Relaxed crystal structures

ZrTe2I2 (C2/m), relaxed in r2SCAN+rVV10:
{"group": "C2/m", "cell": {"a": 7.38, "b": 13.452, "c": 7.661, "beta": 112.69}, "sites": [["Zr", "4g", 0, 0.1378, 0], ["Te", "4i", 0.1314, 0, 0.3366], ["Te", "4i", 0.34, 0, 0.1151], ["I", "8j", 0.2266, 0.2124, 0.7587]]}

Co2Ge3Te3 (R-3), relaxed in r2SCAN+rVV10:
{"group": "R-3", "cell": {"a": 12.242, "c": 7.585}, "sites": [["Co", "3b", 0, 0, 0.5], ["Co", "9d", 0.5, 0, 0.5], ["Ge", "18f", 0.159, 0.005, 0.3291], ["Te", "18f", 0.067, 0.7884, 0.1307]]}

Sn3Ir2Te3 (R-3), no spin, relaxed in r2SCAN+rVV10:
{"group": "R-3", "cell": {"a": 13.303, "c": 8.083}, "sites": [["Ir", "3b", 0, 0, 0.5], ["Ir", "9d", 0.5, 0, 0.5], ["Sn", "18f", 0.16, -0.0033, 0.3243], ["Te", "18f", 0.0635, 0.7846, 0.1267]]}
